Relaxed structures from a DFT study of gaseous PHBr2; name: dibromophosphine

They can include metastable forms and fragments. An ion may have rearranged or come apart. Learned potentials proposed many of the starting structures.

The neutral form of PHBr2 (2 Br, 1 H and 1 P atoms, singlet), relaxed in ωB97X-D3(BJ):
4
pbc="F F F"
P -0.504 -0.143 -0.516
H 0.721 -0.78 -0.816
Br 0.4 1.852 -0.215
Br -0.617 -0.929 1.548

The cation of PHBr2 (2 Br, 1 H and 1 P atoms, charge +1, doublet), relaxed in ωB97X-D3(BJ):
4
pbc="F F F"
P -0.17 -0.18 -0.384
H 1.096 -0.756 -0.604
Br 0.036 1.908 -0.403
Br -0.962 -0.972 1.391

The anion of PHBr2 (2 Br, 1 H and 1 P atoms, charge -1, doublet), relaxed in ωB97X-D3(BJ):
4
pbc="F F F"
P -0.426 0.201 0.064
H 0.704 -0.507 -0.389
Br 0.617 2.171 -1.106
Br -0.894 -1.865 1.43
